Relaxed structures: I-42m Cu2HgGeS4(001) on Amm2 BaTiO3(100)

1 cell of Cu2HgGeS4(001) on 2 of BaTiO3(100), with [100] along [010]; the film is strained by +3.5% and +3.2% in the plane and −4.7% along its normal. The learned potential PET-MAD placed the film on the substrate, for up to three pairs of terminations. DFT then relaxed up to 6 Å on each side of the interface, with the rest of the substrate held and the rest of the film rigid, and the same atoms of each slab alone.

The interface (10 Ba, 10 Cu, 5 Ge, 5 Hg, 30 O, 20 S and 10 Ti atoms), relaxed in r2SCAN+rVV10:
90
Lattice="-4.0028 4.0134 0 -4.024 -4.0134 0 0 0 57.6" pbc="T T F"
O -5.97 -1.949 7.243
O -1.956 -1.949 7.243
Ba -8.022 -0.003 7.29
Ba -4.009 -0.003 7.29
O -3.953 -1.967 9.149
O -5.979 0.068 9.149
O -1.966 0.068 9.149
Ti -6.043 1.973 9.135
O -3.942 2.046 9.149
Ti -2.029 1.973 9.135
O -5.971 -1.951 11.178
O -1.958 -1.951 11.178
Ba -8.021 0.003 11.186
Ba -4.007 0.003 11.186
O -3.937 -1.958 13.148
Ti -2.053 -2.048 13.148
O -5.971 0.081 13.148
O -1.958 0.081 13.148
Ti -2.043 1.965 13.148
O -3.927 2.055 13.148
Ba -4.019 -4.008 15.133
O -5.97 -1.952 15.133
O -1.957 -1.952 15.133
Ba -4.008 0.005 15.133
O -3.937 -1.958 17.119
Ti -2.053 -2.048 17.119
O -5.971 0.081 17.119
O -1.958 0.081 17.119
Ti -2.043 1.965 17.119
O -3.927 2.055 17.119
Ba -4.019 -4.008 19.105
O -5.97 -1.952 19.105
O -1.957 -1.952 19.105
Ba -4.008 0.005 19.105
O -3.921 -1.952 21.085
O -5.966 0.095 21.079
O -1.952 0.096 21.096
Ti -6.064 1.948 21.072
Ti -2.062 1.952 21.084
O -3.919 2.062 21.082
Ba -4.009 -3.986 23.132
O -5.98 -1.922 23.071
Ba -4.003 -0.019 23.123
O -5.954 2.05 23.078
O -3.929 -1.928 25.009
O -1.97 0.143 25.018
Ti -5.958 1.933 24.977
Ti -2.087 1.919 24.985
O -3.94 2.092 24.982
O -5.949 0.151 25.117
Cu -3.958 -1.841 26.923
S -6.009 -2.007 27.707
S -1.9 -1.661 27.707
Ge -1.958 0.17 29.011
Hg -5.992 0.185 29.057
S -3.75 0.164 30.386
S -0.177 0.163 30.402
Cu -3.973 -1.839 31.508
Cu -3.962 2.164 31.516
S -5.976 -1.636 32.633
S -5.972 1.966 32.633
Ge -5.972 0.164 33.998
Hg -1.958 0.163 34.001
S -7.774 0.164 35.363
S -4.173 0.165 35.363
Cu -3.973 -1.841 36.489
Cu -3.963 2.173 36.484
S -5.983 -2.047 37.609
S -1.963 -1.636 37.609
Hg -5.971 0.163 38.977
Ge -1.959 0.164 38.975
S -4.184 -3.848 40.34
S -3.76 0.164 40.34
Cu -3.973 -1.841 41.461
Cu -3.962 2.172 41.465
S -5.976 -1.636 42.586
S -5.972 1.966 42.586
Ge -5.972 0.164 43.951
Hg -1.958 0.163 43.954
S -7.774 0.164 45.316
S -4.173 0.165 45.316
Cu -3.968 -1.84 46.439
Cu -3.961 2.171 46.435
S -5.977 -2.031 47.541
S -1.962 -1.653 47.549
Ge -1.96 0.167 48.89
Hg -5.977 0.154 49.035
S -0.208 0.075 50.311
S -3.712 0.284 50.309
Cu -3.988 -1.825 50.395

The strained slab of I-42m Cu2HgGeS4(001) alone (10 Cu, 5 Ge, 5 Hg and 20 S atoms), relaxed in r2SCAN+rVV10:
40
Lattice="-4.0028 4.0134 0 -4.024 -4.0134 0 0 0 36" pbc="T T F"
Cu -3.991 -1.844 6.562
S -1.88 -1.593 6.648
S -2.075 1.91 6.647
Hg -5.982 0.158 7.956
Ge -1.973 0.159 8.07
S -3.782 0.166 9.422
S -0.161 0.156 9.418
Cu -3.986 -1.847 10.526
Cu -3.975 2.169 10.548
S -5.989 -1.64 11.66
S -5.984 1.961 11.659
Ge -5.985 0.16 13.025
Hg -1.97 0.158 13.027
S -7.786 0.159 14.39
S -4.186 0.161 14.39
Cu -3.985 -1.845 15.515
Cu -3.975 2.168 15.511
S -1.975 -1.64 16.636
S -1.971 1.961 16.636
Hg -5.984 0.158 18.004
Ge -1.971 0.16 18.002
S -3.772 0.159 19.367
S -0.172 0.161 19.366
Cu -3.986 -1.845 20.487
Cu -3.974 2.168 20.492
S -5.989 -1.64 21.613
S -5.984 1.961 21.613
Ge -5.985 0.16 22.978
Hg -1.97 0.158 22.98
S -7.786 0.159 24.343
S -4.186 0.161 24.343
Cu -3.98 -1.844 25.465
Cu -3.974 2.167 25.462
S -5.99 -2.035 26.568
S -1.974 -1.657 26.576
Ge -1.972 0.163 27.917
Hg -5.989 0.15 28.062
S -0.22 0.07 29.338
S -3.724 0.28 29.336
Cu -4 -1.829 29.421

The interface (10 Ba, 10 Cu, 5 Ge, 5 Hg, 30 O, 20 S and 10 Ti atoms), relaxed in r2SCAN+rVV10:
90
Lattice="-4.0028 4.0134 0 -4.024 -4.0134 0 0 0 57.6" pbc="T T F"
O -3.867 -1.916 7.088
O -5.926 0.146 7.089
O -1.912 0.146 7.089
O -3.857 2.097 7.088
Ti -6.071 1.95 7.209
Ti -2.057 1.95 7.209
Ba -8.018 0.006 9.006
Ba -4.005 0.006 9.006
O -5.963 -1.945 9.088
O -5.952 2.068 9.088
Ti -2.073 -2.066 11.09
O -3.916 -1.949 11.074
O -5.96 0.1 11.075
O -1.947 0.1 11.075
Ti -2.062 1.947 11.09
O -3.906 2.064 11.074
Ba -4.019 -4.008 13.055
O -5.97 -1.952 13.055
O -1.957 -1.952 13.055
Ba -4.008 0.005 13.055
O -3.937 -1.958 15.041
Ti -2.053 -2.048 15.041
O -5.971 0.081 15.041
O -1.958 0.081 15.041
Ti -2.043 1.965 15.041
O -3.927 2.055 15.041
Ba -4.019 -4.008 17.027
O -5.97 -1.952 17.027
O -1.957 -1.952 17.027
Ba -4.008 0.005 17.027
O -3.937 -1.958 19.012
Ti -2.053 -2.048 19.012
O -5.971 0.081 19.012
O -1.958 0.081 19.012
Ti -2.043 1.965 19.012
O -3.927 2.055 19.012
Ba -4.017 -4.007 20.983
O -1.962 -1.957 21.015
O -5.968 -1.949 20.965
Ba -4.006 0.008 20.982
O -3.932 -1.956 23
Ti -2.039 -2.031 22.972
O -5.972 0.091 23.011
O -1.963 0.051 23.017
O -3.953 2.046 23.008
Ti -2.034 1.974 23.04
O -5.957 -1.936 24.86
Ba -8.015 0.009 24.926
Ba -4.009 0.002 24.917
O -1.971 -1.959 25.007
Cu -5.996 2.018 26.932
S -3.998 -2.25 27.858
S -3.974 2.23 27.855
Ge -7.991 -0.011 29.241
Hg -3.974 -0.007 29.187
S -6.179 -0.018 30.586
S -1.775 -0.007 30.589
Cu -5.992 -2.019 31.711
Cu -5.981 1.993 31.696
S -3.981 -1.813 32.828
S -3.977 1.788 32.828
Hg -7.989 -0.015 34.196
Ge -3.977 -0.013 34.194
S -5.778 -0.014 35.559
S -2.178 -0.012 35.559
Cu -5.992 -2.018 36.679
Cu -5.981 1.995 36.684
S -3.988 -2.225 37.805
S -3.971 2.2 37.805
Ge -7.991 -0.013 39.17
Hg -3.976 -0.015 39.172
S -6.191 -0.012 40.535
S -1.765 -0.014 40.535
Cu -5.991 -2.019 41.661
Cu -5.981 1.995 41.656
S -3.981 -1.813 42.781
S -3.977 1.788 42.781
Hg -7.989 -0.015 44.149
Ge -3.977 -0.013 44.147
S -5.778 -0.014 45.512
S -2.178 -0.012 45.512
Cu -5.99 -2.02 46.631
Cu -5.976 1.996 46.634
S -3.982 -2.208 47.737
S -3.97 2.183 47.745
Ge -7.992 -0.01 49.085
Hg -3.982 -0.023 49.23
S -6.24 -0.103 50.507
S -1.717 0.107 50.505
Cu -5.996 2.011 50.59
